Relaxed structures: Ag(111) on SiO2(0001) (quartz structure)

The metal film is strained to fit the substrate, and the learned potential PET-MAD placed it. DFT then relaxed the substrate's upper half and the film's two nearest planes, with the rest of the film rigid.

The substrate's slab alone (108 O and 54 Si atoms), relaxed in r2SCAN+rVV10:
162
Lattice="-2.4364 4.2199 0 -21.9275 -12.6599 0 0 0 34.7575" pbc="T T F"
O -22.133 -8.72 5.5
O -17.26 -8.72 5.5
O -14.824 -4.5 5.5
O -9.951 -4.5 5.5
O -7.515 -0.28 5.5
O -2.642 -0.281 5.5
O -20.081 -10.373 5.584
O -17.644 -6.153 5.584
O -12.771 -6.153 5.584
O -10.335 -1.933 5.584
O -5.462 -1.933 5.584
O -3.026 2.287 5.584
O -22.143 -11.983 5.731
O -19.707 -7.763 5.731
O -14.834 -7.763 5.731
O -12.398 -3.543 5.731
O -7.525 -3.543 5.731
O -5.089 0.677 5.731
Si -20.67 -8.987 6.125
Si -15.798 -8.987 6.125
Si -13.361 -4.767 6.125
Si -8.488 -4.767 6.125
Si -6.052 -0.547 6.125
Si -1.179 -0.547 6.125
Si -20.609 -11.783 6.151
Si -18.173 -7.563 6.151
Si -13.3 -7.563 6.151
Si -10.864 -3.343 6.151
Si -5.991 -3.343 6.151
Si -3.554 0.877 6.151
O -20.815 -9.103 7.739
O -15.942 -9.103 7.739
O -13.506 -4.883 7.739
O -8.633 -4.883 7.739
O -6.196 -0.663 7.739
O -1.324 -0.663 7.739
O -22.914 -7.615 7.778
O -18.041 -7.615 7.778
O -15.604 -3.395 7.778
O -10.732 -3.395 7.778
O -8.295 0.825 7.778
O -3.422 0.825 7.778
Si -21.994 -8.571 8.711
Si -17.121 -8.571 8.711
Si -14.684 -4.351 8.711
Si -9.812 -4.351 8.711
Si -7.375 -0.132 8.711
Si -2.503 -0.132 8.711
O -22.957 -9.734 9.27
O -18.084 -9.734 9.27
O -15.648 -5.514 9.27
O -10.775 -5.514 9.27
O -8.338 -1.294 9.27
O -3.466 -1.294 9.27
O -21.288 -7.883 9.984
O -16.415 -7.883 9.984
O -13.979 -3.663 9.984
O -9.106 -3.663 9.984
O -6.67 0.557 9.984
O -1.797 0.557 9.984
Si -20.629 -6.518 10.525
Si -15.756 -6.518 10.525
Si -13.32 -2.298 10.525
Si -8.447 -2.298 10.525
Si -6.011 1.922 10.525
Si -1.138 1.922 10.525
O -21.586 -10.957 11.128
O -19.15 -6.737 11.128
O -14.277 -6.737 11.128
O -11.841 -2.517 11.128
O -6.968 -2.517 11.128
O -4.532 1.703 11.128
O -19.142 -10.173 11.707
O -16.706 -5.953 11.707
O -11.833 -5.953 11.707
O -9.397 -1.733 11.707
O -4.524 -1.733 11.707
O -2.087 2.487 11.707
Si -20.622 -10.399 12.306
Si -18.186 -6.179 12.306
Si -13.313 -6.179 12.306
Si -10.877 -1.959 12.306
Si -6.004 -1.959 12.306
Si -3.567 2.261 12.306
O -21.114 -8.99 12.927
O -16.241 -8.99 12.927
O -13.805 -4.77 12.927
O -8.932 -4.77 12.927
O -6.495 -0.55 12.927
O -1.623 -0.55 12.927
O -20.615 -11.522 13.474
O -18.179 -7.302 13.473
O -13.306 -7.302 13.474
O -10.87 -3.082 13.474
O -5.997 -3.082 13.474
O -3.561 1.137 13.473
Si -22.111 -8.458 14.089
Si -17.239 -8.458 14.089
Si -14.802 -4.238 14.089
Si -9.93 -4.238 14.089
Si -7.493 -0.018 14.089
Si -2.62 -0.018 14.089
O -22.959 -9.72 14.622
O -18.087 -9.72 14.622
O -15.65 -5.5 14.622
O -10.777 -5.5 14.622
O -8.341 -1.28 14.622
O -3.468 -1.28 14.622
O -21.322 -7.852 15.357
O -16.449 -7.852 15.357
O -14.013 -3.632 15.357
O -9.14 -3.632 15.357
O -6.703 0.588 15.357
O -1.831 0.588 15.357
Si -20.781 -6.437 15.905
Si -15.908 -6.437 15.905
Si -13.472 -2.217 15.905
Si -8.599 -2.217 15.905
Si -6.163 2.003 15.905
Si -1.29 2.003 15.905
O -21.931 -10.978 16.838
O -19.495 -6.758 16.838
O -14.622 -6.758 16.838
O -12.186 -2.538 16.838
O -7.313 -2.538 16.838
O -4.877 1.682 16.838
O -19.389 -9.888 16.873
O -16.952 -5.668 16.873
O -12.079 -5.668 16.873
O -9.643 -1.448 16.873
O -4.77 -1.448 16.873
O -2.334 2.772 16.873
Si -21.821 -11.058 18.464
Si -19.368 -9.71 18.486
Si -19.385 -6.838 18.464
Si -14.512 -6.838 18.464
Si -16.931 -5.49 18.487
Si -12.059 -5.491 18.486
Si -12.076 -2.618 18.464
Si -7.203 -2.618 18.464
Si -9.622 -1.271 18.486
Si -4.749 -1.271 18.486
Si -4.767 1.602 18.464
Si -2.313 2.949 18.486
O -23.664 -8.266 18.89
O -18.791 -8.266 18.89
O -16.355 -4.046 18.89
O -11.482 -4.046 18.89
O -9.046 0.174 18.89
O -4.173 0.174 18.89
O -20.865 -9.893 19.025
O -18.428 -5.673 19.025
O -13.555 -5.673 19.025
O -11.119 -1.453 19.025
O -6.246 -1.453 19.025
O -3.81 2.767 19.025
O -20.845 -6.625 19.113
O -15.972 -6.625 19.113
O -13.535 -2.405 19.113
O -8.662 -2.405 19.113
O -6.226 1.814 19.113
O -1.353 1.815 19.113

The strained film alone (68 Ag atoms), relaxed in r2SCAN+rVV10:
68
Lattice="-2.4364 4.2199 0 -21.9275 -12.6599 0 0 0 34.7575" pbc="T T F"
Ag -20.848 -10.207 21.471
Ag -23.285 -8.966 21.471
Ag -18.412 -8.47 21.471
Ag -20.848 -7.228 21.471
Ag -15.975 -6.732 21.471
Ag -11.103 -6.235 21.471
Ag -18.412 -5.491 21.471
Ag -13.539 -4.994 21.471
Ag -8.666 -4.498 21.471
Ag -15.975 -3.753 21.471
Ag -11.103 -3.257 21.471
Ag -6.23 -2.76 21.471
Ag -8.666 -1.519 21.471
Ag -3.793 -1.023 21.471
Ag -6.23 0.219 21.471
Ag -1.357 0.715 21.471
Ag -3.793 1.956 21.471
Ag -21.608 -11.666 23.797
Ag -19.172 -9.928 23.797
Ag -21.608 -8.687 23.797
Ag -16.735 -8.191 23.797
Ag -19.172 -6.949 23.797
Ag -14.299 -6.453 23.797
Ag -16.735 -5.212 23.797
Ag -11.863 -4.715 23.797
Ag -14.299 -3.474 23.797
Ag -9.426 -2.978 23.797
Ag -4.553 -2.481 23.797
Ag -11.863 -1.737 23.797
Ag -6.99 -1.24 23.797
Ag -2.117 -0.744 23.797
Ag -9.426 0.001 23.797
Ag -4.553 0.497 23.797
Ag -2.117 2.235 23.797
Ag -19.91 -11.392 26.111
Ag -22.347 -10.151 26.111
Ag -17.474 -9.654 26.111
Ag -19.91 -8.413 26.111
Ag -15.038 -7.916 26.111
Ag -17.474 -6.675 26.111
Ag -12.601 -6.179 26.111
Ag -15.038 -4.938 26.111
Ag -10.165 -4.441 26.111
Ag -12.601 -3.2 26.111
Ag -7.728 -2.704 26.111
Ag -10.165 -1.462 26.111
Ag -5.292 -0.966 26.111
Ag -7.728 0.275 26.111
Ag -2.856 0.772 26.111
Ag -5.292 2.013 26.111
Ag -2.856 3.75 26.111
Ag -20.723 -9.985 28.464
Ag -23.159 -8.744 28.464
Ag -18.286 -8.247 28.464
Ag -20.722 -7.006 28.464
Ag -15.85 -6.51 28.464
Ag -10.977 -6.013 28.464
Ag -18.286 -5.269 28.464
Ag -13.413 -4.772 28.464
Ag -8.541 -4.276 28.464
Ag -15.85 -3.531 28.464
Ag -10.977 -3.035 28.464
Ag -6.104 -2.538 28.464
Ag -8.541 -1.297 28.464
Ag -3.668 -0.8 28.464
Ag -6.104 0.441 28.464
Ag -1.231 0.937 28.464
Ag -3.668 2.178 28.464
